Relaxed structures: Fd-3m C(111) on R-3 BiI3(0001)

9 cells of C(111) on 1 of BiI3(0001), with [1-10] along [1-210]; the film is strained by +0.1% and +0.1% in the plane and +0.1% along its normal. The learned potential PET-MAD placed the film on the substrate, for up to three pairs of terminations. DFT then relaxed up to 6 Å on each side of the interface, with the rest of the substrate held and the rest of the film rigid, and the same atoms of each slab alone.

The strained slab of Fd-3m C(111) alone (C126H9), relaxed in r2SCAN+rVV10:
135
Lattice="7.5586 0 0 -3.7793 6.5459 0 0 0 28" pbc="T T F"
C 1.151 2.065 7.178
C 3.673 2.064 7.18
C 6.19 2.066 7.18
C -0.107 4.246 7.178
C 2.41 4.247 7.178
C 4.932 4.245 7.179
C -1.368 6.43 7.18
C 1.152 6.428 7.179
C 3.672 6.43 7.179
C -0.109 1.338 7.446
C 2.411 1.339 7.445
C 4.932 1.337 7.446
C -1.367 3.52 7.445
C 1.152 3.519 7.447
C 3.67 3.52 7.446
C -2.628 5.7 7.447
C -0.109 5.701 7.444
C 2.412 5.702 7.446
C -0.104 1.34 9.134
C 2.409 1.342 9.133
C 4.93 1.339 9.133
C -1.369 3.524 9.133
C 1.151 3.519 9.135
C 3.674 3.522 9.134
C -2.629 5.702 9.135
C -0.105 5.703 9.133
C 2.409 5.706 9.134
C 1.153 0.61 9.62
C 3.669 0.612 9.616
C 6.192 0.615 9.616
C -0.111 2.794 9.618
C 2.414 2.796 9.619
C 4.932 2.793 9.617
C -1.366 4.979 9.618
C 1.153 4.975 9.619
C 3.668 4.977 9.618
C 1.15 0.61 11.174
C 3.67 0.61 11.174
C 6.189 0.61 11.174
C -0.11 2.792 11.174
C 2.41 2.792 11.174
C 4.929 2.792 11.174
C -1.37 4.974 11.174
C 1.15 4.974 11.174
C 3.669 4.974 11.174
C 1.15 2.065 11.689
C 3.67 2.065 11.689
C 6.189 2.065 11.689
C -0.11 4.247 11.689
C 2.41 4.247 11.689
C 4.929 4.247 11.689
C -1.37 6.429 11.689
C 1.15 6.429 11.689
C 3.669 6.429 11.689
C 1.15 2.065 13.232
C 3.67 2.065 13.232
C 6.189 2.065 13.232
C -0.11 4.247 13.232
C 2.41 4.247 13.232
C 4.929 4.247 13.232
C -1.37 6.429 13.232
C 1.15 6.429 13.232
C 3.669 6.429 13.232
C -0.11 1.338 13.746
C 2.41 1.338 13.746
C 4.929 1.338 13.746
C -1.37 3.52 13.746
C 1.15 3.52 13.746
C 3.669 3.52 13.746
C -2.629 5.702 13.746
C -0.11 5.702 13.746
C 2.41 5.702 13.746
C -0.11 1.338 15.289
C 2.41 1.338 15.289
C 4.929 1.338 15.289
C -1.37 3.52 15.289
C 1.15 3.52 15.289
C 3.669 3.52 15.289
C -2.629 5.702 15.289
C -0.11 5.702 15.289
C 2.41 5.702 15.289
C 1.15 0.61 15.803
C 3.67 0.61 15.803
C 6.189 0.61 15.803
C -0.11 2.792 15.803
C 2.41 2.792 15.803
C 4.929 2.792 15.803
C -1.37 4.974 15.803
C 1.15 4.974 15.803
C 3.669 4.974 15.803
C 1.15 0.61 17.341
C 3.67 0.61 17.341
C 6.189 0.61 17.341
C -0.11 2.792 17.341
C 2.41 2.792 17.341
C 4.929 2.792 17.341
C -1.369 4.974 17.341
C 1.15 4.974 17.341
C 3.67 4.974 17.341
C 1.15 2.065 17.853
C 3.669 2.065 17.853
C 6.189 2.065 17.853
C -0.11 4.247 17.853
C 2.41 4.247 17.853
C 4.929 4.247 17.853
C -1.37 6.428 17.853
C 1.15 6.428 17.853
C 3.669 6.428 17.853
C 1.15 2.064 19.395
C 3.67 2.064 19.395
C 6.189 2.064 19.395
C -0.11 4.246 19.395
C 2.41 4.246 19.395
C 4.929 4.246 19.395
C -1.369 6.428 19.395
C 1.15 6.428 19.395
C 3.67 6.428 19.395
C -0.11 1.337 19.879
C 2.41 1.337 19.879
C 4.929 1.337 19.879
C -1.369 3.519 19.879
C 1.15 3.519 19.879
C 3.67 3.519 19.879
C -2.629 5.701 19.879
C -0.11 5.701 19.879
C 2.41 5.701 19.879
H -0.108 1.337 20.979
H 2.411 1.337 20.979
H 4.931 1.337 20.979
H -1.368 3.519 20.979
H 1.151 3.519 20.979
H 3.671 3.519 20.979
H -2.628 5.701 20.979
H -0.108 5.701 20.979
H 2.411 5.701 20.979
